Relaxed structures from a DFT study of HfCl4 adsorbed on α-quartz SiO2(0001) with 9.7 F per nm²

They can include metastable forms and reference structures, such as a clean host or a free molecule. Learned potentials proposed many of the starting structures, and made any amorphous part.

A slab (Cl4F14H14HfO70Si35), relaxed in r2SCAN+rVV10 with the first 56 atoms held:
138
Lattice="12.8783 0 0 -6.4392 11.153 0 0 0 31" pbc="T T F"
O 4.898 0.035 5
H 0.004 0.703 5.009
O 0.299 1.628 5
H 8.283 2.296 5.009
O 8.578 3.221 5
H 3.683 3.89 5.009
O 3.978 4.815 5
H -0.916 5.483 5.009
O -0.621 6.408 5
H 7.363 7.076 5.009
O 7.658 8.001 5
H 2.764 8.669 5.009
O 3.058 9.595 5
H -1.836 10.263 5.009
H 6.634 0.006 5.192
H 2.035 1.599 5.192
H 10.314 3.192 5.192
H 5.714 4.786 5.192
H 1.115 6.379 5.192
H -3.485 7.972 5.192
H 4.794 9.565 5.192
O 7.541 0.274 5.441
O 2.942 1.867 5.441
O -1.658 3.46 5.441
O 6.621 5.053 5.441
O 2.022 6.647 5.441
O -2.578 8.24 5.441
O 5.701 9.833 5.441
Si 4.106 0.968 6.098
Si -0.493 2.562 6.098
Si 7.786 4.155 6.098
Si 3.187 5.748 6.098
Si -1.413 7.341 6.098
Si 6.866 8.935 6.098
Si 2.267 10.528 6.098
O 9.677 0.513 6.697
O 5.077 2.107 6.697
O 0.478 3.7 6.697
O 8.757 5.293 6.697
O 4.157 6.887 6.697
O -0.442 8.48 6.697
O -5.042 10.073 6.697
O -0.869 1.538 7.291
O 7.41 3.131 7.291
O 2.81 4.724 7.291
O -1.789 6.317 7.291
O 6.49 7.911 7.291
O 1.891 9.504 7.291
O -2.709 11.097 7.291
Si 10.744 0.739 7.89
Si 6.144 2.333 7.89
Si 1.545 3.926 7.89
Si -3.054 5.519 7.89
Si 5.224 7.113 7.89
Si 0.625 8.706 7.89
Si -3.974 10.299 7.89
O 6.638 0.921 8.49
O 2.036 2.515 8.496
O 10.315 4.105 8.487
O 5.724 5.702 8.489
O 1.118 7.294 8.489
O -3.478 8.887 8.489
O 4.802 10.482 8.492
O 10.039 1.573 9.083
O 5.448 3.172 9.086
O 0.847 4.764 9.085
O 9.131 6.356 9.088
O 4.526 7.949 9.086
O -0.074 9.544 9.086
O -4.669 11.13 9.088
Si 1.706 1.471 9.686
Si 9.983 3.068 9.682
Si 5.402 4.667 9.688
Si 0.794 6.259 9.687
Si -3.799 7.852 9.69
Si 4.476 9.444 9.689
Si -0.126 11.039 9.689
O 4.847 0.158 10.304
O 0.226 1.709 10.281
O 8.519 3.33 10.3
O 3.937 4.937 10.304
O -0.667 6.521 10.313
O 7.615 8.114 10.309
O 3.01 9.71 10.304
O 7.405 0.08 10.865
O 2.785 1.668 10.876
O -1.803 3.259 10.859
O 6.49 4.862 10.867
O 1.889 6.458 10.86
O -2.707 8.049 10.865
O 5.567 9.633 10.867
Si 4.105 0.971 11.49
Si -0.498 2.54 11.463
Si 7.794 4.15 11.492
Si 3.202 5.765 11.481
Si -1.404 7.343 11.498
Si 6.875 8.932 11.494
Si 2.276 10.532 11.489
O 0.518 3.668 12.018
O 9.697 0.511 12.089
O 5.071 2.113 12.095
O 8.783 5.271 12.096
O 4.17 6.893 12.1
O -0.423 8.472 12.105
O -5.03 10.068 12.099
O -0.869 1.566 12.691
O 7.402 3.142 12.687
O 2.811 4.751 12.68
O -1.791 6.338 12.696
O 6.494 7.924 12.694
O 1.895 9.528 12.691
O -2.712 11.118 12.691
Si 10.805 0.667 13.249
Si 6.194 2.252 13.245
Si 1.602 3.848 13.181
Si -2.992 5.443 13.26
Si 5.287 7.035 13.255
Si 0.699 8.623 13.252
Si -3.914 10.219 13.251
F 6.752 0.835 13.635
F 5.844 5.618 13.649
F 1.287 7.214 13.635
F 2.145 2.478 13.71
F 10.468 4.042 13.677
F -3.343 8.81 13.65
F 4.939 10.412 13.652
F 0.842 4.548 14.389
F 10.158 1.3 14.52
F 5.567 2.882 14.529
F 9.219 6.081 14.518
F 4.658 7.671 14.533
F 0.075 9.246 14.539
F -4.545 10.857 14.528
Cl -0.746 6.289 16.268
Cl -0.029 2.453 16.404
Cl 2.982 4.951 16.426
Hf 0.725 4.596 16.875
Cl 0.654 4.668 19.167

A slab (Cl4F14H14HfO70Si35), relaxed in r2SCAN+rVV10 with the first 56 atoms held:
138
Lattice="12.8783 0 0 -6.4392 11.153 0 0 0 31" pbc="T T F"
O 4.898 0.035 5
H 0.004 0.703 5.009
O 0.299 1.628 5
H 8.283 2.296 5.009
O 8.578 3.221 5
H 3.683 3.89 5.009
O 3.978 4.815 5
H -0.916 5.483 5.009
O -0.621 6.408 5
H 7.363 7.076 5.009
O 7.658 8.001 5
H 2.764 8.669 5.009
O 3.058 9.595 5
H -1.836 10.263 5.009
H 6.634 0.006 5.192
H 2.035 1.599 5.192
H 10.314 3.192 5.192
H 5.714 4.786 5.192
H 1.115 6.379 5.192
H -3.485 7.972 5.192
H 4.794 9.565 5.192
O 7.541 0.274 5.441
O 2.942 1.867 5.441
O -1.658 3.46 5.441
O 6.621 5.053 5.441
O 2.022 6.647 5.441
O -2.578 8.24 5.441
O 5.701 9.833 5.441
Si 4.106 0.968 6.098
Si -0.493 2.562 6.098
Si 7.786 4.155 6.098
Si 3.187 5.748 6.098
Si -1.413 7.341 6.098
Si 6.866 8.935 6.098
Si 2.267 10.528 6.098
O 9.677 0.513 6.697
O 5.077 2.107 6.697
O 0.478 3.7 6.697
O 8.757 5.293 6.697
O 4.157 6.887 6.697
O -0.442 8.48 6.697
O -5.042 10.073 6.697
O -0.869 1.538 7.291
O 7.41 3.131 7.291
O 2.81 4.724 7.291
O -1.789 6.317 7.291
O 6.49 7.911 7.291
O 1.891 9.504 7.291
O -2.709 11.097 7.291
Si 10.744 0.739 7.89
Si 6.144 2.333 7.89
Si 1.545 3.926 7.89
Si -3.054 5.519 7.89
Si 5.224 7.113 7.89
Si 0.625 8.706 7.89
Si -3.974 10.299 7.89
O 6.64 0.921 8.49
O 2.042 2.515 8.492
O 10.319 4.107 8.49
O 5.716 5.702 8.496
O 1.116 7.292 8.487
O -3.475 8.888 8.489
O 4.798 10.48 8.489
O 10.045 1.577 9.086
O 5.449 3.164 9.088
O 0.84 4.76 9.083
O 9.128 6.357 9.086
O 4.526 7.951 9.085
O -0.068 9.543 9.088
O -4.672 11.135 9.086
Si 1.717 1.478 9.689
Si 9.993 3.072 9.689
Si 5.386 4.658 9.685
Si 0.784 6.255 9.682
Si -3.796 7.853 9.688
Si 4.474 9.445 9.687
Si -0.12 11.039 9.69
O 4.855 0.148 10.309
O 0.251 1.743 10.305
O 8.527 3.344 10.304
O 3.906 4.896 10.28
O -0.679 6.517 10.301
O 7.616 8.123 10.304
O 3.013 9.708 10.313
O 7.412 0.083 10.865
O 2.807 1.667 10.867
O -1.793 3.265 10.865
O 6.465 4.855 10.875
O 1.876 6.446 10.859
O -2.709 8.049 10.867
O 5.569 9.644 10.86
Si 4.115 0.966 11.494
Si -0.483 2.565 11.49
Si 7.785 4.157 11.49
Si 3.182 5.726 11.462
Si -1.405 7.337 11.493
Si 6.882 8.951 11.481
Si 2.276 10.53 11.498
O 4.198 6.855 12.018
O 9.696 0.505 12.106
O 5.088 2.102 12.099
O 0.498 3.697 12.09
O 8.751 5.3 12.095
O -0.417 8.457 12.097
O -5.028 10.079 12.1
O -0.865 1.561 12.692
O 7.406 3.151 12.691
O 2.811 4.752 12.69
O -1.797 6.328 12.688
O 6.49 7.938 12.681
O 1.888 9.524 12.695
O -2.705 11.111 12.694
Si 1.608 3.853 13.25
Si -3.005 5.439 13.245
Si 5.281 7.034 13.182
Si 10.818 0.657 13.252
Si 6.205 2.253 13.251
Si 0.687 8.63 13.26
Si -3.911 10.222 13.255
F 10.431 4.021 13.635
F -3.354 8.806 13.649
F 4.966 10.4 13.635
F 6.776 0.843 13.651
F 2.181 2.446 13.652
F 5.825 5.664 13.709
F 1.269 7.229 13.677
F 4.519 7.731 14.39
F 10.194 1.279 14.54
F 5.574 2.891 14.528
F 0.962 4.486 14.521
F 9.246 6.068 14.529
F 0.021 9.268 14.519
F -4.542 10.859 14.533
Cl 2.931 9.473 16.269
Cl 3.672 5.643 16.425
Cl 6.669 8.156 16.411
Hf 4.417 7.793 16.878
Cl 4.362 7.882 19.171

A slab (Cl4F14H14HfO70Si35), relaxed in r2SCAN+rVV10 with the first 56 atoms held:
138
Lattice="12.8783 0 0 -6.4392 11.153 0 0 0 31" pbc="T T F"
O 4.898 0.035 5
H 0.004 0.703 5.009
O 0.299 1.628 5
H 8.283 2.296 5.009
O 8.578 3.221 5
H 3.683 3.89 5.009
O 3.978 4.815 5
H -0.916 5.483 5.009
O -0.621 6.408 5
H 7.363 7.076 5.009
O 7.658 8.001 5
H 2.764 8.669 5.009
O 3.058 9.595 5
H -1.836 10.263 5.009
H 6.634 0.006 5.192
H 2.035 1.599 5.192
H 10.314 3.192 5.192
H 5.714 4.786 5.192
H 1.115 6.379 5.192
H -3.485 7.972 5.192
H 4.794 9.565 5.192
O 7.541 0.274 5.441
O 2.942 1.867 5.441
O -1.658 3.46 5.441
O 6.621 5.053 5.441
O 2.022 6.647 5.441
O -2.578 8.24 5.441
O 5.701 9.833 5.441
Si 4.106 0.968 6.098
Si -0.493 2.562 6.098
Si 7.786 4.155 6.098
Si 3.187 5.748 6.098
Si -1.413 7.341 6.098
Si 6.866 8.935 6.098
Si 2.267 10.528 6.098
O 9.677 0.513 6.697
O 5.077 2.107 6.697
O 0.478 3.7 6.697
O 8.757 5.293 6.697
O 4.157 6.887 6.697
O -0.442 8.48 6.697
O -5.042 10.073 6.697
O -0.869 1.538 7.291
O 7.41 3.131 7.291
O 2.81 4.724 7.291
O -1.789 6.317 7.291
O 6.49 7.911 7.291
O 1.891 9.504 7.291
O -2.709 11.097 7.291
Si 10.744 0.739 7.89
Si 6.144 2.333 7.89
Si 1.545 3.926 7.89
Si -3.054 5.519 7.89
Si 5.224 7.113 7.89
Si 0.625 8.706 7.89
Si -3.974 10.299 7.89
O 6.632 0.921 8.494
O 2.042 2.516 8.494
O 10.334 4.107 8.479
O 5.713 5.702 8.496
O 1.12 7.295 8.488
O -3.482 8.885 8.49
O 4.798 10.479 8.489
O 10.046 1.575 9.085
O 5.445 3.17 9.086
O 0.846 4.765 9.085
O 9.129 6.349 9.089
O 4.518 7.948 9.082
O -0.072 9.544 9.088
O -4.666 11.136 9.087
Si 1.717 1.477 9.689
Si 10.002 3.074 9.677
Si 5.392 4.663 9.693
Si 0.795 6.26 9.687
Si -3.81 7.845 9.684
Si 4.468 9.443 9.684
Si -0.127 11.038 9.694
O 4.851 0.149 10.326
O 0.243 1.727 10.292
O 8.533 3.353 10.276
O 3.929 4.922 10.322
O -0.67 6.529 10.304
O 7.592 8.09 10.284
O 3.005 9.711 10.304
O 7.408 0.087 10.866
O 2.8 1.674 10.874
O -1.793 3.261 10.861
O 6.486 4.856 10.867
O 1.887 6.458 10.862
O -2.727 8.041 10.869
O 5.559 9.63 10.861
Si 4.108 0.973 11.504
Si -0.484 2.552 11.478
Si 7.801 4.153 11.474
Si 3.191 5.757 11.496
Si -1.411 7.346 11.488
Si 6.87 8.92 11.47
Si 2.275 10.533 11.491
O -5.009 10.049 12.037
O 9.697 0.506 12.099
O 5.08 2.107 12.117
O 0.512 3.677 12.061
O 8.773 5.283 12.093
O 4.174 6.888 12.095
O -0.441 8.485 12.094
O -0.86 1.554 12.687
O 7.438 3.116 12.653
O 2.791 4.771 12.709
O -1.788 6.337 12.689
O 6.497 7.929 12.686
O 1.884 9.527 12.69
O -2.733 11.132 12.711
Si 10.819 0.653 13.247
Si 6.229 2.248 13.238
Si -2.986 5.431 13.242
Si 5.296 7.028 13.243
Si 0.677 8.636 13.245
Si -3.942 10.223 13.231
Si 1.568 3.898 13.255
F 6.776 0.83 13.643
F 10.466 4.02 13.634
F 5.865 5.614 13.63
F 1.246 7.225 13.645
F 4.951 10.394 13.639
F -3.369 8.829 13.678
F 2.144 2.516 13.757
F 10.193 1.278 14.534
F 5.654 2.921 14.524
F 0.837 4.572 14.459
F 9.261 6.053 14.527
F 4.672 7.649 14.533
F 0.045 9.267 14.526
F -4.67 10.856 14.46
Cl 4.202 0.626 16.258
Cl 3.446 4.359 16.332
Cl 0.597 1.88 16.631
Hf 2.819 2.275 17.096
Cl 3.062 2.276 19.378
